Relaxed structures: P-3m1 SrZn2P2(0001) on Cmcm Ta3N5(023)

5 cells of SrZn2P2(0001) on 1 of Ta3N5(023), with [11-20] along [100]; the film is strained by +4.9% and −4.8% in the plane and +0.2% along its normal. The learned potential PET-MAD placed the film on the substrate, for up to three pairs of terminations. DFT then relaxed up to 6 Å on each side of the interface, with the rest of the substrate held and the rest of the film rigid, and the same atoms of each slab alone.

The interface (80 N, 40 P, 20 Sr, 48 Ta and 40 Zn atoms), relaxed in r2SCAN+rVV10:
228
Lattice="3.874 0 0 1.937 18.4787 0 0 0 64" pbc="T T F"
N 1.937 7.417 6.991
N 1.934 10.806 7.482
N 3.871 13.347 7.482
N 3.874 4.981 7.739
N 3.872 17.243 7.774
Ta 3.873 11.429 7.887
Ta 1.935 5.808 7.989
Ta 1.937 8.786 8.296
Ta 3.872 15.049 8.27
Ta 1.937 17.672 8.395
N 1.934 15.5 8.594
N 3.872 9.266 8.732
N 3.872 1.185 8.806
Ta 3.873 3.26 8.834
N 1.936 3.696 9.138
N 1.936 6.911 9.55
N 3.875 11.753 9.82
N 3.872 14.883 10.309
N 1.938 17.472 10.366
N 1.935 9.404 10.664
Ta 1.936 15.393 10.714
N 3.873 3.138 10.84
Ta 3.872 9.873 10.757
Ta 3.876 0.863 10.906
Ta 1.938 3.562 11.263
N 1.936 1.244 11.376
Ta 1.936 7.459 11.44
Ta 3.876 12.822 11.405
N 1.936 13.477 11.552
N 1.937 5.391 11.779
N 3.873 7.992 11.872
N 3.874 11.14 12.377
N 1.937 15.957 12.652
N 3.874 0.642 13.152
N 1.937 3.228 13.264
Ta 1.937 1.205 13.528
N 3.874 13.624 13.476
N 1.937 7.354 13.641
Ta 1.937 14.196 13.69
Ta 1.937 5.104 13.788
Ta 3.874 7.77 14.088
N 3.874 5.52 14.235
Ta 1.937 17.157 14.186
Ta 3.874 11.669 14.347
N 3.874 17.728 14.4
N 3.874 9.646 14.611
N 1.937 12.232 14.724
N 1.937 15.396 15.223
N 1.937 1.734 15.499
N 1.937 4.898 15.998
N 3.874 7.484 16.111
N 1.937 17.881 16.322
Ta 3.874 5.462 16.375
N 3.874 11.611 16.487
Ta 3.874 18.452 16.536
Ta 3.874 9.36 16.634
Ta 1.937 12.027 16.934
Ta 1.937 2.934 17.032
N 1.937 9.776 17.081
N 3.874 3.506 17.246
Ta 1.937 15.925 17.193
N 1.937 13.902 17.457
N 3.874 16.488 17.57
N 1.937 1.174 18.069
N 3.874 5.99 18.345
N 3.874 9.155 18.844
N 1.937 11.741 18.957
N 1.937 3.658 19.168
Ta 1.937 9.718 19.221
N 1.937 15.867 19.333
Ta 3.874 4.23 19.382
Ta 1.937 13.616 19.48
Ta 3.874 16.283 19.78
Ta 3.874 7.19 19.878
N 3.874 14.032 19.927
Ta 1.937 1.703 20.04
N 1.937 7.762 20.092
N 3.874 18.158 20.303
N 3.874 2.266 20.416
N 3.874 5.43 20.916
N 1.937 10.246 21.191
N 1.937 13.411 21.691
N 3.874 15.997 21.803
N 3.874 7.914 22.014
Ta 3.874 13.974 22.067
N 1.937 1.644 22.18
Ta 1.937 8.486 22.228
Ta 3.874 17.872 22.327
Ta 3.874 2.06 22.626
Ta 1.937 11.447 22.725
N 1.937 18.288 22.773
Ta 3.874 5.959 22.886
N 3.874 12.018 22.939
N 3.874 3.936 23.15
N 1.937 6.522 23.262
N 1.937 9.686 23.762
N 3.865 14.509 24.02
N 3.91 17.69 24.529
N 3.886 1.778 24.636
N 1.891 12.159 24.856
Ta 1.972 18.271 24.895
Ta 3.834 12.748 24.98
Ta 3.926 3.69 25.116
N 3.866 5.856 25.134
Ta 3.934 15.771 25.559
N 1.972 3.9 25.688
Ta 1.939 6.215 25.721
Ta 1.816 10.145 25.736
N 2.002 16.303 25.752
N 1.74 8.187 25.968
N 3.759 10.759 26.136
N 3.932 13.936 26.524
N 0.077 0.296 26.899
N 3.944 3.371 27.477
N 3.989 16.439 27.631
Ta 1.995 3.964 27.69
N 1.875 5.928 27.862
N 1.77 10.208 27.901
Ta 2.059 16.97 27.923
Ta 1.751 7.948 27.961
Ta 3.719 10.636 28.163
Ta 3.973 1.474 28.384
Ta 4.018 14.282 28.392
N 3.634 8.483 28.567
N 2.034 2.004 28.744
N 2.082 14.915 28.709
N 3.992 12.42 28.89
N 2.144 18.033 29.537
Zn 2.309 15.288 30.608
Zn 2.908 8.676 30.658
Zn 2.219 1.817 30.769
Zn 4.471 12.231 30.826
Zn 0.638 5.259 30.905
P 0.273 0.401 31.033
P 2.546 4.054 31.392
P 0.92 7.525 31.368
P 2.547 11.028 31.431
P 4.264 14.738 31.615
Sr 4.361 17.289 33.279
Sr 0.545 2.645 33.352
Sr 2.661 6.308 33.42
Sr 4.484 9.847 33.364
Sr 2.43 13.443 33.447
P 2.503 1.226 35.266
P 0.606 4.928 35.346
P 2.486 16.019 35.297
P 2.519 8.626 35.368
P 4.423 12.294 35.377
Zn 2.508 3.645 36.012
Zn 4.446 7.341 36.012
Zn 2.509 11.037 36.012
Zn 4.445 14.732 36.012
Zn 2.509 18.428 36.012
Zn 2.514 1.264 37.835
Zn 0.577 4.96 37.835
Zn 2.514 8.656 37.835
Zn 4.451 12.352 37.835
Zn 2.514 16.047 37.835
P 0.576 0.002 38.514
P 2.513 3.697 38.514
P 4.45 7.393 38.514
P 2.513 11.089 38.514
P 4.45 14.785 38.514
Sr 0.574 2.454 40.472
Sr 2.511 6.149 40.472
Sr 4.448 9.845 40.472
Sr 2.511 13.541 40.472
Sr 4.448 17.236 40.472
P 2.509 1.209 42.43
P 0.572 4.905 42.43
P 2.509 8.6 42.43
P 4.447 12.296 42.43
P 2.51 15.992 42.43
Zn 2.508 3.645 43.108
Zn 4.446 7.341 43.108
Zn 2.509 11.037 43.108
Zn 4.445 14.732 43.108
Zn 2.509 18.428 43.108
Zn 2.514 1.264 44.931
Zn 0.577 4.96 44.931
Zn 2.514 8.656 44.931
Zn 4.451 12.352 44.931
Zn 2.514 16.047 44.931
P 0.576 0.002 45.611
P 2.513 3.697 45.611
P 4.45 7.393 45.611
P 2.513 11.089 45.611
P 4.45 14.785 45.611
Sr 0.574 2.454 47.568
Sr 2.511 6.149 47.568
Sr 4.448 9.845 47.568
Sr 2.511 13.541 47.568
Sr 4.448 17.236 47.568
P 2.509 1.209 49.526
P 0.572 4.905 49.526
P 2.509 8.6 49.526
P 4.447 12.296 49.526
P 2.51 15.992 49.526
Zn 2.508 3.645 50.204
Zn 4.446 7.341 50.204
Zn 2.509 11.037 50.204
Zn 4.445 14.732 50.204
Zn 2.509 18.428 50.204
Zn 2.514 1.264 52.027
Zn 0.577 4.96 52.027
Zn 2.514 8.656 52.027
Zn 4.451 12.352 52.027
Zn 2.514 16.047 52.027
P 2.512 3.678 52.704
P 4.449 7.374 52.704
P 2.512 11.07 52.704
P 4.449 14.766 52.704
P 2.512 18.461 52.704
Sr 0.572 2.394 54.641
Sr 2.509 6.09 54.641
Sr 4.446 9.785 54.641
Sr 2.509 13.481 54.641
Sr 4.446 17.177 54.641
P 2.51 1.171 56.716
P 0.573 4.867 56.716
P 2.51 8.563 56.716
P 4.447 12.258 56.716
P 2.51 15.954 56.716
Zn 2.51 3.589 57.067
Zn 4.447 7.285 57.067
Zn 2.51 10.98 57.067
Zn 4.447 14.676 57.067
Zn 2.51 18.372 57.067

The strained slab of P-3m1 SrZn2P2(0001) alone (40 P, 20 Sr and 40 Zn atoms), relaxed in r2SCAN+rVV10:
100
Lattice="3.874 0 0 1.937 18.4787 0 0 0 40.32" pbc="T T F"
Zn 2.521 1.3 7.101
Zn 0.584 4.996 7.101
Zn 2.52 8.692 7.101
Zn 4.457 12.387 7.101
Zn 2.521 16.083 7.101
P 0.584 0.032 7.449
P 2.521 3.727 7.449
P 4.457 7.423 7.449
P 2.52 11.119 7.449
P 4.457 14.815 7.449
Sr 0.584 2.499 9.522
Sr 2.521 6.195 9.522
Sr 4.458 9.891 9.521
Sr 2.521 13.587 9.522
Sr 4.458 17.282 9.521
P 2.521 1.21 11.475
P 0.584 4.906 11.475
P 2.521 8.602 11.475
P 4.458 12.298 11.475
P 2.521 15.993 11.475
Zn 2.522 3.63 12.152
Zn 4.459 7.326 12.152
Zn 2.522 11.022 12.152
Zn 4.459 14.717 12.152
Zn 2.522 18.413 12.152
Zn 2.527 1.25 13.975
Zn 0.59 4.946 13.975
Zn 2.527 8.641 13.975
Zn 4.464 12.337 13.975
Zn 2.527 16.033 13.975
P 2.526 3.683 14.655
P 4.463 7.378 14.655
P 2.526 11.074 14.655
P 4.463 14.77 14.655
P 2.526 18.466 14.655
Sr 0.587 2.439 16.612
Sr 2.524 6.135 16.612
Sr 4.461 9.83 16.612
Sr 2.524 13.526 16.612
Sr 4.461 17.222 16.612
P 2.523 1.194 18.571
P 0.586 4.89 18.571
P 2.523 8.585 18.571
P 4.46 12.281 18.571
P 2.523 15.977 18.571
Zn 2.522 3.63 19.249
Zn 4.459 7.326 19.249
Zn 2.522 11.022 19.249
Zn 4.459 14.717 19.249
Zn 2.522 18.413 19.249
Zn 2.527 1.25 21.071
Zn 0.59 4.946 21.071
Zn 2.527 8.641 21.071
Zn 4.464 12.337 21.071
Zn 2.527 16.033 21.071
P 2.526 3.683 21.751
P 4.463 7.378 21.751
P 2.526 11.074 21.751
P 4.463 14.77 21.751
P 2.526 18.466 21.751
Sr 0.587 2.439 23.708
Sr 2.524 6.135 23.708
Sr 4.461 9.83 23.708
Sr 2.524 13.526 23.708
Sr 4.461 17.222 23.708
P 2.523 1.194 25.667
P 0.586 4.89 25.667
P 2.523 8.585 25.667
P 4.46 12.281 25.667
P 2.523 15.977 25.667
Zn 2.522 3.63 26.345
Zn 4.459 7.326 26.345
Zn 2.522 11.022 26.345
Zn 4.459 14.717 26.345
Zn 2.522 18.413 26.345
Zn 2.527 1.25 28.167
Zn 0.59 4.946 28.167
Zn 2.527 8.641 28.167
Zn 4.464 12.337 28.167
Zn 2.527 16.033 28.167
P 2.526 3.664 28.844
P 4.463 7.359 28.844
P 2.526 11.055 28.844
P 4.463 14.751 28.844
P 2.526 18.447 28.844
Sr 0.585 2.379 30.781
Sr 2.522 6.075 30.781
Sr 4.459 9.771 30.781
Sr 2.522 13.466 30.781
Sr 4.459 17.162 30.781
P 2.523 1.156 32.857
P 0.586 4.852 32.857
P 2.523 8.548 32.857
P 4.46 12.244 32.857
P 2.523 15.939 32.857
Zn 2.523 3.574 33.208
Zn 4.46 7.27 33.208
Zn 2.523 10.966 33.208
Zn 4.46 14.661 33.208
Zn 2.523 18.357 33.208
